Relaxed point defects in Ca3Si2O7 (P21/c)

Each is one defect in a periodic cell, named by the atoms that it adds and removes. Nearby atoms may have rearranged, and its site needn't be the most stable one. Unless it was free, the lattice is the bulk crystal's, which may come from another functional.

N in place of one O atom (Ca24NO55Si16, charge -1), loosely relaxed in r2SCAN:
96
Lattice="5.2063 0 -9.1866 7.8582 -8.89 0.0058 -7.8582 -8.89 -0.0058" pbc="T T T"
Ca 7.399 -12.775 -9.052
Ca 7.448 -3.914 -9.102
O 5.258 -14.867 -8.552
O 5.369 -5.899 -8.501
O 0.418 -7.978 -8.368
O 8.299 -7.975 -8.369
Si 4.628 -2.527 -8.36
Si 4.607 -11.431 -8.328
O 4.455 -9.793 -8.315
O 4.497 -0.919 -8.284
O 3.142 -12.008 -7.891
O 1.159 -5.357 -7.863
O 9.014 -5.344 -7.871
O 3.244 -3.189 -7.885
Ca 2.153 -9.729 -7.736
Ca 10.01 -9.701 -7.71
O 0.381 -11.19 -7.557
Ca 5.987 -8.269 -7.635
Ca -1.891 -8.2 -7.642
O 8.349 -11.211 -7.504
N 5.807 -12.024 -7.327
Si 0.746 -6.812 -7.306
Si 8.606 -6.8 -7.31
O 5.787 -3.071 -7.291
Si 7.058 -11.283 -6.485
Si -0.802 -11.245 -6.456
O 2.008 -7.53 -6.456
O 9.862 -7.504 -6.436
O -0.46 -6.754 -6.229
O 7.399 -6.754 -6.231
Ca 5.677 -14.087 -6.054
Ca 1.836 -12.655 -6.144
Ca 5.665 -5.269 -6.068
Ca 1.841 -3.768 -6.134
O -1.207 -9.787 -5.897
O 6.742 -9.779 -5.901
O 4.573 -7.667 -5.891
O -3.288 -7.633 -5.917
O 3.317 -14.244 -5.483
O 3.337 -5.383 -5.51
Si 3.201 -15.852 -5.409
O -0.469 -12.416 -5.402
O 7.471 -12.393 -5.358
Si 3.194 -6.991 -5.41
O 2.446 -10.337 -5.254
O 2.499 -1.43 -5.244
Ca 0.367 -8.36 -4.666
Ca 8.228 -8.377 -4.679
Ca 4.873 -9.5 -4.567
Ca -3.05 -9.403 -4.514
O 2.772 -16.326 -3.907
O 2.714 -7.424 -3.912
Si 2.006 -10.804 -3.757
O 5.672 -5.366 -3.788
O -2.174 -5.337 -3.757
Si 2.018 -1.911 -3.762
O 1.878 -12.411 -3.668
O 1.92 -3.519 -3.672
O 8.485 -10.157 -3.275
O 0.629 -10.141 -3.258
O -1.457 -7.976 -3.273
O 6.383 -8.006 -3.289
Ca -0.473 -12.505 -3.112
Ca -0.434 -3.628 -3.131
Ca 3.366 -13.999 -3.023
O -2.223 -11.011 -2.989
Ca 3.386 -5.115 -3.044
O 5.674 -11.033 -2.935
O 3.207 -10.262 -2.729
O -4.681 -10.244 -2.708
Si -1.856 -6.519 -2.712
Si 6.002 -6.539 -2.733
O -0.558 -14.733 -1.933
Si -3.404 -10.963 -1.884
Si 4.463 -10.972 -1.861
O -0.589 -5.82 -1.848
O -3.059 -6.569 -1.628
O 4.817 -6.569 -1.63
Ca -0.781 -9.573 -1.52
Ca 7.091 -9.563 -1.547
Ca -4.785 -8.073 -1.461
Ca 3.078 -8.066 -1.466
O 1.975 -14.588 -1.276
O -3.805 -12.422 -1.326
O 4.057 -12.426 -1.299
O 1.981 -5.702 -1.312
O 0.746 -16.881 -0.949
O 0.736 -7.972 -0.906
Si 0.587 -15.275 -0.846
O -3.088 -9.782 -0.834
O 4.781 -9.791 -0.813
Si 0.603 -6.366 -0.812
O -0.314 -11.907 -0.712
O -0.099 -2.987 -0.662
Ca -2.18 -13.815 -0.087
Ca -2.25 -4.97 -0.075

N in place of one O atom (Ca24NO55Si16, charge +1), loosely relaxed in r2SCAN:
96
Lattice="5.2063 0 -9.1866 7.8582 -8.89 0.0058 -7.8582 -8.89 -0.0058" pbc="T T T"
Ca 7.418 -12.894 -9.078
Ca 7.475 -3.959 -9.076
O 5.493 -14.753 -8.532
O 8.223 -7.984 -8.454
O 5.473 -5.824 -8.518
Si 4.617 -11.46 -8.327
O 0.444 -8.02 -8.333
Si 4.591 -2.5 -8.348
O 4.458 -0.89 -8.295
O 4.516 -9.851 -8.232
Ca 9.956 -9.694 -7.891
O 1.179 -5.381 -7.926
O 9.018 -5.367 -7.903
O 3.228 -3.137 -7.769
O 3.304 -12.158 -7.71
Ca -1.829 -8.242 -7.689
Ca 5.987 -8.222 -7.67
Ca 2.176 -9.746 -7.639
O 0.476 -11.27 -7.542
O 8.336 -11.208 -7.464
O 5.882 -12.001 -7.38
Si 8.637 -6.847 -7.39
O 5.837 -3.02 -7.378
Si 0.792 -6.826 -7.316
O 9.988 -7.599 -6.729
Si -0.755 -11.247 -6.495
O 2.084 -7.512 -6.493
Si 7.077 -11.279 -6.449
O 7.503 -6.793 -6.233
O -0.372 -6.727 -6.197
Ca 1.787 -3.892 -6.178
Ca 5.685 -14.208 -6.059
Ca 1.794 -12.783 -6.084
Ca 5.724 -5.271 -6.07
O -1.103 -9.768 -5.957
O -3.185 -7.568 -5.998
O 6.624 -9.834 -5.899
O 4.644 -7.613 -5.917
Si 3.185 -16.086 -5.521
O 3.367 -5.361 -5.504
O 7.375 -12.469 -5.4
O -0.513 -12.423 -5.416
Si 3.254 -6.965 -5.437
O 3.081 -14.517 -5.212
O 2.406 -10.298 -5.229
Ca 8.071 -8.394 -4.669
Ca 0.481 -8.33 -4.659
O 2.636 -0.714 -4.731
Ca 4.753 -9.436 -4.542
Ca -2.792 -9.303 -4.493
N 2.704 -17.054 -4.132
O 2.785 -7.46 -3.956
O 2.151 -3.272 -3.963
Si 1.938 -10.805 -3.752
O -2.164 -5.31 -3.788
O 5.716 -5.348 -3.779
O 1.836 -12.41 -3.68
Si 2.016 -1.75 -3.521
O 0.539 -10.165 -3.278
O 8.363 -10.22 -3.253
O -1.373 -7.92 -3.276
O 6.338 -7.995 -3.25
Ca -0.545 -12.48 -3.123
Ca 3.442 -5.001 -3.087
Ca -0.516 -3.582 -3.144
Ca 3.422 -13.888 -3.002
O 5.557 -11.056 -3.024
O -2.38 -10.972 -2.976
O 3.103 -10.255 -2.693
Si -1.844 -6.481 -2.725
Si 5.981 -6.52 -2.703
O -4.909 -10.329 -2.224
Si 4.404 -10.947 -1.898
O -0.6 -14.734 -1.846
O -0.634 -5.746 -1.826
Si -3.426 -10.966 -1.738
O -3.081 -6.547 -1.686
O 4.768 -6.52 -1.638
Ca -0.766 -9.537 -1.501
Ca 7.042 -9.534 -1.523
Ca 3.038 -8.012 -1.549
O 2.002 -14.634 -1.402
Ca -4.753 -8.069 -1.384
O 1.944 -5.619 -1.447
O 4.032 -12.38 -1.256
O -3.713 -12.467 -1.224
O 0.734 -16.877 -0.91
Si 0.625 -15.267 -0.856
O 4.771 -9.738 -0.901
O 0.704 -7.907 -0.938
Si 0.607 -6.297 -0.854
O -0.274 -11.927 -0.671
O -2.978 -9.798 -0.728
O -0.311 -3.005 -0.681
Ca -2.186 -13.847 -0.076
Ca -2.193 -4.883 -0.1

N in place of one O atom (Ca24NO55Si16, charge +3, atomic moments summing to 1.5 μB), loosely relaxed in r2SCAN:
96
Lattice="5.2063 0 -9.1866 7.8582 -8.89 0.0058 -7.8582 -8.89 -0.0058" pbc="T T T"
Ca 7.354 -3.86 -9.169
Ca 7.802 -12.688 -9.018
O -0.491 -8.614 -8.903
O 4.826 -15.075 -8.655
O 4.812 -10.217 -8.679
O 5.39 -5.768 -8.577
N 0.503 -7.984 -8.475
Si 4.589 -2.407 -8.46
O 4.454 -0.788 -8.473
Si 4.771 -11.789 -8.412
O 8.299 -7.958 -8.398
O 3.328 -12.233 -7.886
O 1.27 -5.295 -7.853
Ca 9.976 -9.622 -7.751
O 8.771 -5.304 -7.774
O 3.259 -3.059 -7.835
Ca 2.481 -9.896 -7.656
Ca 5.993 -8.394 -7.732
O 0.53 -11.108 -7.564
Ca -2.293 -8.05 -7.488
O 5.862 -2.887 -7.516
O 8.322 -11.15 -7.438
O 5.944 -12.183 -7.324
Si 8.46 -6.809 -7.28
Si 0.708 -6.632 -7.233
Si -0.761 -11.132 -6.595
O -0.681 -6.681 -6.474
Si 7.089 -11.318 -6.403
O 9.755 -7.444 -6.406
O 4.303 -7.891 -6.272
O 1.765 -7.49 -6.337
O 7.217 -6.885 -6.256
Ca 5.661 -5.209 -6.209
Ca 1.765 -12.672 -6.126
Ca 1.947 -3.669 -6.059
O -1.226 -9.696 -6.001
Ca 5.539 -14.06 -5.884
O 6.541 -9.893 -5.906
O -3.446 -7.653 -5.68
O 3.337 -5.441 -5.593
O -0.568 -12.346 -5.543
Si 3.171 -7.044 -5.501
O 3.251 -14.218 -5.422
Si 3.03 -15.812 -5.311
O 7.449 -12.471 -5.346
O 2.486 -10.421 -5.275
O 2.484 -1.382 -5.194
Ca 0.25 -8.382 -4.712
Ca 8.152 -8.416 -4.729
Ca -3.023 -9.559 -4.54
Ca 4.733 -9.374 -4.528
O 2.933 -7.519 -3.969
O 5.65 -5.349 -3.904
O 2.477 -16.183 -3.826
Si 1.971 -10.826 -3.778
O 1.767 -12.43 -3.667
O -2.25 -5.274 -3.699
Si 2.042 -1.843 -3.691
O 1.905 -3.449 -3.626
Ca -0.561 -12.536 -3.341
O 0.59 -10.121 -3.336
O 6.383 -7.971 -3.345
O -1.544 -7.934 -3.32
O 8.581 -9.997 -3.126
Ca 3.388 -5.109 -3.102
Ca -0.472 -3.598 -3.088
Ca 3.28 -13.95 -2.971
O 5.661 -10.934 -3.016
O -2.14 -11.01 -2.851
Si 6.01 -6.491 -2.826
O 3.141 -10.315 -2.717
O -4.575 -10.213 -2.704
Si -1.892 -6.481 -2.699
O -0.49 -14.694 -2.109
Si 4.467 -10.956 -1.927
O -0.577 -5.821 -1.902
Si -3.362 -10.941 -1.785
Ca -4.72 -8.035 -1.787
O 4.843 -6.55 -1.709
Ca 6.945 -9.5 -1.64
Ca -0.79 -9.433 -1.643
O -3.076 -6.541 -1.589
Ca 3.07 -8.055 -1.511
O 4.166 -12.439 -1.368
O 2.014 -5.7 -1.368
O -3.806 -12.398 -1.267
O 1.902 -14.63 -0.97
O 0.716 -7.937 -0.897
Si 0.626 -6.328 -0.854
O 4.727 -9.791 -0.844
O -0.299 -2.969 -0.762
Si 0.338 -14.4 -0.736
O -3.035 -9.74 -0.75
O 0.066 -12.704 -0.558
Ca -2.05 -4.895 -0.083
Ca -2.571 -14.016 -0.012

N in place of one O atom (Ca24NO55Si16, atomic moments summing to 0.7 μB), loosely relaxed in r2SCAN:
96
Lattice="5.2063 0 -9.1866 7.8582 -8.89 0.0058 -7.8582 -8.89 -0.0058" pbc="T T T"
Ca 7.585 -12.897 -9.056
Ca 7.477 -3.937 -9.086
O 5.301 -14.835 -8.555
O 5.332 -5.896 -8.553
Si 4.569 -11.376 -8.417
O 0.462 -7.986 -8.354
O 8.312 -7.978 -8.356
Si 4.607 -2.53 -8.376
O 4.44 -9.763 -8.339
O 4.494 -0.922 -8.299
O 9.038 -5.343 -7.861
O 1.215 -5.37 -7.848
O 3.244 -3.189 -7.834
O 3.266 -12.056 -7.748
Ca 2.139 -9.693 -7.709
Ca 10.028 -9.68 -7.709
Ca -1.877 -8.219 -7.669
Ca 5.98 -8.227 -7.66
N 5.886 -11.952 -7.48
O 0.43 -11.205 -7.539
O 8.309 -11.19 -7.515
O 5.825 -3.072 -7.371
Si 0.767 -6.817 -7.289
Si 8.611 -6.796 -7.303
Si -0.797 -11.251 -6.485
Si 7.074 -11.226 -6.454
O 1.99 -7.532 -6.386
O 9.844 -7.512 -6.406
O -0.467 -6.749 -6.248
O 7.386 -6.739 -6.247
Ca 5.659 -14.165 -6.07
Ca 1.812 -12.671 -6.099
Ca 5.657 -5.255 -6.061
Ca 1.849 -3.772 -6.11
O -3.291 -7.629 -5.959
O -1.214 -9.795 -5.929
O 6.673 -9.76 -5.896
O 4.578 -7.626 -5.949
O 3.324 -14.253 -5.481
O 3.322 -5.372 -5.474
Si 3.206 -15.861 -5.408
O -0.506 -12.426 -5.422
O 7.35 -12.406 -5.389
Si 3.216 -6.981 -5.391
O 2.445 -10.321 -5.219
O 2.498 -1.454 -5.234
Ca 0.343 -8.406 -4.693
Ca 8.2 -8.349 -4.67
Ca -3.078 -9.411 -4.537
Ca 4.803 -9.394 -4.507
O 2.823 -16.349 -3.901
O 2.851 -7.466 -3.881
O 5.67 -5.352 -3.776
O -2.181 -5.347 -3.787
Si 1.992 -1.918 -3.751
O 1.864 -12.422 -3.667
Si 1.988 -10.812 -3.732
O 1.868 -3.529 -3.677
O 0.59 -10.165 -3.267
O 8.449 -10.153 -3.306
O -1.471 -7.982 -3.31
O 6.378 -7.984 -3.281
Ca -0.511 -12.489 -3.138
Ca -0.483 -3.614 -3.131
Ca 3.383 -14.001 -3.036
O -2.266 -10.995 -3.009
O 5.632 -11 -2.979
Ca 3.392 -5.102 -3.03
O -4.728 -10.266 -2.67
O 3.155 -10.281 -2.666
Si -1.846 -6.522 -2.738
Si 6.011 -6.517 -2.717
O -0.532 -14.717 -1.937
Si -3.42 -10.964 -1.875
Si 4.46 -10.971 -1.862
O -0.548 -5.828 -1.921
Ca 7.082 -9.553 -1.557
Ca -0.818 -9.528 -1.569
O -3.018 -6.562 -1.622
O 4.848 -6.55 -1.592
Ca -4.764 -8.066 -1.459
Ca 3.1 -8.058 -1.454
O 2.011 -14.611 -1.282
O -3.787 -12.427 -1.302
O 4.11 -12.444 -1.304
O 2.008 -5.713 -1.303
O 0.752 -16.879 -0.94
Si 0.606 -15.271 -0.853
O 0.744 -7.979 -0.927
Si 0.613 -6.372 -0.852
O -0.417 -11.881 -0.764
O -3.094 -9.793 -0.818
O 4.793 -9.801 -0.805
O -0.217 -3.019 -0.696
Ca -2.163 -13.818 -0.076
Ca -2.139 -4.98 -0.072

N in place of one O atom (Ca24NO55Si16, charge +2, atomic moments summing to 0.7 μB), loosely relaxed in r2SCAN:
96
Lattice="5.2063 0 -9.1866 7.8582 -8.89 0.0058 -7.8582 -8.89 -0.0058" pbc="T T T"
Ca 7.425 -12.886 -9.082
Ca 7.485 -4.003 -9.067
O 5.467 -14.789 -8.528
O 5.48 -5.809 -8.539
O 8.229 -8.003 -8.447
Si 4.598 -2.486 -8.362
Si 4.626 -11.471 -8.323
O 0.454 -8.028 -8.292
O 4.456 -0.875 -8.297
O 4.52 -9.864 -8.233
Ca 9.952 -9.709 -7.933
O 1.18 -5.384 -7.93
O 9.062 -5.403 -7.894
O 3.244 -3.13 -7.761
O 3.327 -12.175 -7.687
Ca -1.817 -8.237 -7.705
Ca 5.961 -8.211 -7.698
O 0.519 -11.317 -7.575
Ca 2.182 -9.752 -7.623
O 5.902 -12.016 -7.392
O 8.346 -11.19 -7.431
Si 8.625 -6.862 -7.387
O 5.864 -2.998 -7.416
Si 0.803 -6.819 -7.291
O 9.944 -7.649 -6.654
Si -0.712 -11.256 -6.538
O 2.105 -7.498 -6.483
Si 7.068 -11.281 -6.443
O 7.477 -6.785 -6.25
O -0.36 -6.719 -6.172
Ca 1.789 -3.901 -6.184
Ca 5.727 -14.181 -6.068
Ca 1.792 -12.781 -6.093
Ca 5.712 -5.248 -6.082
O -1.012 -9.756 -6.024
O 6.569 -9.845 -5.906
O -3.174 -7.624 -5.941
O 4.663 -7.595 -5.918
Si 3.208 -16.054 -5.574
O 3.371 -5.348 -5.487
O 7.377 -12.461 -5.386
O -0.525 -12.411 -5.429
Si 3.276 -6.952 -5.43
O 3.086 -14.517 -5.215
O 2.387 -10.299 -5.219
Ca 7.874 -8.402 -4.708
Ca 4.664 -9.445 -4.555
Ca 0.552 -8.307 -4.644
O 2.68 -0.622 -4.643
Ca -2.591 -9.389 -4.527
N 2.727 -17.095 -4.143
O 2.816 -7.469 -3.954
O 2.188 -3.223 -3.98
O 5.717 -5.352 -3.784
O -2.175 -5.316 -3.806
O 1.818 -12.423 -3.687
Si 1.907 -10.818 -3.75
Si 2.005 -1.748 -3.454
O 0.499 -10.182 -3.298
O 8.356 -10.181 -3.293
O -1.353 -7.923 -3.288
O 6.275 -8.005 -3.229
Ca -0.554 -12.498 -3.126
O 5.522 -11.052 -3.054
Ca 3.454 -4.983 -3.081
Ca -0.567 -3.586 -3.134
Ca 3.423 -13.865 -2.987
O -2.407 -10.983 -2.965
O 3.059 -10.266 -2.678
Si -1.845 -6.486 -2.743
Si 5.958 -6.516 -2.694
O -4.932 -10.311 -2.169
O -0.602 -14.751 -1.855
Si 4.386 -10.941 -1.91
O -0.65 -5.745 -1.833
Si -3.433 -10.957 -1.71
O -3.095 -6.563 -1.72
O 4.756 -6.489 -1.621
Ca -0.754 -9.545 -1.486
Ca 7.03 -9.526 -1.521
Ca 3.046 -7.999 -1.549
O 1.93 -5.614 -1.479
O 2.001 -14.636 -1.389
Ca -4.735 -8.061 -1.298
O -3.729 -12.455 -1.207
O 4.036 -12.371 -1.247
O 0.751 -16.887 -0.923
Si 0.62 -15.277 -0.859
O 4.763 -9.725 -0.926
O 0.702 -7.902 -0.948
Si 0.6 -6.292 -0.874
O -0.28 -11.94 -0.669
O -2.972 -9.782 -0.718
O -0.335 -2.982 -0.705
Ca -2.173 -13.831 -0.084
Ca -2.192 -4.876 -0.103

Tl in place of one Ca atom (Ca23O56Si16Tl, charge +1), loosely relaxed in r2SCAN:
96
Lattice="5.2063 0 -9.1866 7.8582 -8.89 0.0058 -7.8582 -8.89 -0.0058" pbc="T T T"
Tl 7.5 -12.738 -9.163
Ca 7.41 -3.911 -9.123
O 5.263 -14.821 -8.46
O 5.345 -5.889 -8.517
O 0.404 -7.96 -8.406
O 8.288 -7.996 -8.367
Si 4.587 -2.514 -8.36
Si 4.646 -11.432 -8.276
O 4.483 -9.828 -8.286
O 4.464 -0.903 -8.297
O 3.208 -12.09 -8.011
O 8.971 -5.358 -7.861
O 1.119 -5.322 -7.908
O 3.187 -3.161 -7.884
Ca 2.129 -9.7 -7.76
O 8.084 -11.274 -7.673
Ca 9.974 -9.712 -7.721
O 0.396 -11.201 -7.593
Ca -1.893 -8.226 -7.63
Ca 5.986 -8.236 -7.643
Si 0.727 -6.8 -7.342
Si 8.594 -6.824 -7.301
O 5.771 -3.051 -7.313
O 5.603 -11.938 -7.022
Si -0.791 -11.25 -6.495
O 2.025 -7.485 -6.527
O 9.876 -7.526 -6.465
Si 7.003 -11.289 -6.411
Ca 1.851 -12.659 -6.188
O -0.45 -6.761 -6.238
O 7.397 -6.792 -6.216
Ca 5.686 -5.273 -6.072
Ca 1.853 -3.802 -6.12
Ca 5.66 -14.185 -6.042
O -1.173 -9.793 -5.917
O 6.745 -9.79 -5.891
O -3.282 -7.658 -5.868
O 4.582 -7.65 -5.92
O 3.325 -14.264 -5.516
O -0.46 -12.435 -5.453
Si 3.199 -6.977 -5.451
O 3.35 -5.37 -5.523
Si 3.186 -15.873 -5.415
O 7.466 -12.431 -5.392
O 2.457 -10.342 -5.297
O 2.351 -1.462 -5.316
Ca 0.405 -8.348 -4.673
Ca 8.265 -8.367 -4.648
Ca -2.952 -9.432 -4.497
Ca 4.853 -9.423 -4.535
O 2.713 -7.444 -3.966
O 2.701 -16.293 -3.91
Si 2.017 -10.808 -3.798
O -2.178 -5.351 -3.77
O 5.709 -5.351 -3.788
Si 2.015 -1.925 -3.787
O 1.899 -12.42 -3.713
O 1.899 -3.532 -3.693
O 0.641 -10.153 -3.287
O -1.45 -7.986 -3.267
O 6.425 -7.983 -3.273
Ca -0.431 -12.549 -3.202
O 8.529 -10.143 -3.213
Ca 3.381 -14.013 -3.091
Ca 3.375 -5.128 -3.059
Ca -0.429 -3.635 -3.103
O 5.683 -11.025 -2.953
O -2.111 -11.054 -2.891
O -4.581 -10.283 -2.834
O 3.211 -10.266 -2.76
Si -1.866 -6.527 -2.713
Si 6.006 -6.525 -2.728
Si -3.378 -10.992 -1.884
Si 4.469 -10.946 -1.894
O -0.602 -5.824 -1.856
O -0.612 -14.675 -1.844
O 4.785 -6.591 -1.667
O -3.083 -6.562 -1.64
Ca -0.745 -9.554 -1.545
Ca 7.097 -9.534 -1.537
Ca -4.78 -8.117 -1.491
Ca 3.047 -8.076 -1.47
O -3.82 -12.44 -1.334
O 4.066 -12.427 -1.333
O 1.972 -5.707 -1.323
O 1.934 -14.468 -1.222
O 0.751 -16.8 -0.935
O 0.724 -7.971 -0.896
Si 0.54 -15.213 -0.768
O -3.103 -9.791 -0.844
O 4.758 -9.801 -0.811
Si 0.594 -6.364 -0.823
O -0.172 -3.008 -0.661
O 0.187 -11.901 -0.493
Ca -2.303 -13.935 -0.074
Ca -2.165 -5 -0.056

Tl in place of one Ca atom (Ca23O56Si16Tl, charge -1), loosely relaxed in r2SCAN:
96
Lattice="5.2063 0 -9.1866 7.8582 -8.89 0.0058 -7.8582 -8.89 -0.0058" pbc="T T T"
Ca 7.412 -3.935 -9.118
O 5.373 -5.884 -8.555
O 5.284 -14.807 -8.519
O 8.3 -7.968 -8.391
Si 4.612 -2.54 -8.387
Si 4.49 -11.359 -8.305
O 4.414 -9.745 -8.272
O 0.461 -8.006 -8.324
O 4.505 -0.931 -8.29
O 9.014 -5.335 -7.878
O 3.215 -3.188 -7.933
O 1.296 -5.416 -7.791
O 3.15 -12.006 -7.701
Ca 2.076 -9.724 -7.689
Ca 10.045 -9.685 -7.745
Ca 5.982 -8.218 -7.66
O 0.343 -11.226 -7.565
Ca -1.875 -8.22 -7.648
O 8.323 -11.052 -7.362
O 5.735 -11.842 -7.316
Si 0.771 -6.827 -7.263
Si 8.607 -6.794 -7.333
O 5.749 -3.102 -7.296
Si -0.842 -11.272 -6.468
O 9.854 -7.515 -6.459
Si 7.017 -11.197 -6.435
O 1.984 -7.565 -6.34
O 7.397 -6.737 -6.257
O -0.469 -6.773 -6.224
Ca 1.794 -3.764 -6.179
Ca 5.682 -14.116 -6.128
Ca 1.764 -12.698 -6.093
O -3.293 -7.645 -5.96
O 4.592 -7.552 -5.971
Ca 5.641 -5.266 -6.045
O -1.23 -9.813 -5.901
O 6.587 -9.739 -5.874
O 3.318 -14.26 -5.51
Si 3.203 -15.867 -5.438
O -0.517 -12.427 -5.393
O 7.297 -12.42 -5.417
Si 3.212 -6.963 -5.391
O 3.288 -5.353 -5.439
O 2.297 -10.321 -5.239
O 2.597 -1.482 -5.229
Ca 0.356 -8.481 -4.697
Ca 8.207 -8.34 -4.699
Ca -3.088 -9.41 -4.522
Ca 4.813 -9.293 -4.496
O 2.777 -16.36 -3.944
O 2.923 -7.495 -3.877
O -2.162 -5.405 -3.839
Si 2.022 -1.919 -3.766
O 1.862 -12.455 -3.664
Si 1.989 -10.845 -3.731
O 5.681 -5.322 -3.746
O 1.842 -3.524 -3.676
O 8.497 -10.109 -3.345
O -1.421 -8.017 -3.31
O 6.428 -7.931 -3.275
O 0.633 -10.195 -3.155
Ca -0.504 -3.63 -3.16
Ca 3.399 -14.05 -3.053
Ca -0.522 -12.481 -3.098
O 5.783 -10.843 -3.071
O -2.265 -10.991 -2.984
Ca 3.392 -5.085 -3.033
O 3.256 -10.338 -2.773
Si -1.829 -6.555 -2.766
O -4.725 -10.268 -2.653
Si 6.034 -6.485 -2.683
Si 4.6 -10.98 -1.982
O -0.525 -14.675 -1.89
Si -3.425 -10.967 -1.855
O -0.562 -5.836 -1.917
O -3.017 -6.633 -1.672
O 4.452 -12.523 -1.568
Ca 7.145 -9.538 -1.565
O 4.856 -6.55 -1.576
Ca -0.839 -9.535 -1.519
Ca 3.105 -8.076 -1.473
Ca -4.794 -8.061 -1.432
O 2.049 -14.694 -1.307
O -3.812 -12.432 -1.303
O 2.002 -5.731 -1.341
O 0.725 -16.86 -0.871
O 4.812 -9.846 -0.852
O 0.735 -7.984 -0.921
Si 0.61 -6.375 -0.858
Si 0.625 -15.24 -0.804
O -3.107 -9.802 -0.791
O -0.581 -11.881 -0.659
O -0.075 -2.972 -0.686
Tl 2.193 -12.336 -0.337
Ca -2.172 -13.77 -0.052
Ca -2.25 -5.017 -0.101

Tl in place of one Ca atom (Ca23O56Si16Tl, atomic moments summing to 0.8 μB), loosely relaxed in r2SCAN:
96
Lattice="5.2063 0 -9.1866 7.8582 -8.89 0.0058 -7.8582 -8.89 -0.0058" pbc="T T T"
Ca 7.42 -3.927 -9.12
O 5.297 -14.832 -8.501
O 5.36 -5.903 -8.531
O 0.433 -7.997 -8.372
O 8.288 -7.986 -8.382
Si 4.602 -2.541 -8.368
Si 4.55 -11.394 -8.316
O 4.448 -9.783 -8.277
O 4.484 -0.931 -8.285
O 3.156 -12.042 -7.854
O 1.227 -5.387 -7.859
O 9.001 -5.35 -7.885
O 3.204 -3.189 -7.906
Ca 2.101 -9.725 -7.73
Ca 10.008 -9.706 -7.727
O 0.366 -11.221 -7.574
Ca -1.876 -8.239 -7.641
Ca 5.985 -8.227 -7.648
O 8.221 -11.17 -7.545
Si 0.763 -6.829 -7.312
Si 8.608 -6.811 -7.328
O 5.76 -3.088 -7.295
O 5.685 -11.901 -7.212
Si -0.816 -11.269 -6.472
O 2.02 -7.55 -6.451
O 9.881 -7.519 -6.484
Si 7.018 -11.246 -6.442
O -0.442 -6.774 -6.234
O 7.413 -6.762 -6.236
Ca 1.819 -3.786 -6.16
Ca 5.684 -14.157 -6.081
Ca 1.807 -12.684 -6.136
Ca 5.667 -5.279 -6.05
O -1.197 -9.808 -5.907
O 6.668 -9.774 -5.884
O -3.274 -7.649 -5.921
O 4.599 -7.607 -5.923
O 3.334 -14.263 -5.521
O 3.314 -5.371 -5.492
Si 3.203 -15.872 -5.441
O -0.483 -12.436 -5.412
O 7.382 -12.432 -5.419
Si 3.205 -6.981 -5.423
O 2.403 -10.351 -5.264
O 2.441 -1.456 -5.295
Ca 0.401 -8.405 -4.676
Ca 8.245 -8.362 -4.674
Ca -3.018 -9.42 -4.518
Ca 4.831 -9.384 -4.522
O 2.737 -16.333 -3.945
O 2.781 -7.474 -3.926
Si 2.006 -10.834 -3.76
O -2.162 -5.374 -3.803
O 5.689 -5.349 -3.765
Si 2.011 -1.92 -3.792
O 1.879 -12.444 -3.674
O 1.877 -3.528 -3.701
O 8.505 -10.139 -3.27
O -1.436 -8.004 -3.297
O 6.416 -7.975 -3.276
O 0.639 -10.173 -3.234
Ca 3.391 -14.041 -3.082
Ca -0.47 -12.522 -3.13
Ca 3.379 -5.115 -3.053
Ca -0.459 -3.638 -3.141
O -2.186 -11.021 -2.96
O 5.723 -10.958 -3.006
O -4.646 -10.271 -2.771
O 3.224 -10.303 -2.748
Si -1.846 -6.545 -2.743
Si 6.01 -6.522 -2.707
O -0.576 -14.703 -1.864
Si -3.4 -10.98 -1.891
Si 4.523 -10.973 -1.926
O -0.585 -5.835 -1.882
O -3.051 -6.604 -1.663
O 4.808 -6.575 -1.625
Ca -0.787 -9.558 -1.538
Ca 7.111 -9.555 -1.548
Ca -4.792 -8.086 -1.472
Ca 3.074 -8.084 -1.474
O 4.236 -12.488 -1.432
O 1.997 -14.638 -1.302
O -3.809 -12.436 -1.333
O 1.982 -5.716 -1.334
O 0.731 -16.867 -0.902
O 0.733 -7.984 -0.916
Si 0.583 -15.262 -0.801
O -3.105 -9.803 -0.831
O 4.789 -9.831 -0.827
Si 0.603 -6.376 -0.839
O -0.121 -3.004 -0.669
O -0.264 -11.897 -0.638
Ca -2.22 -13.841 -0.078
Tl 2.297 -12.687 -0.099
Ca -2.199 -5.014 -0.087
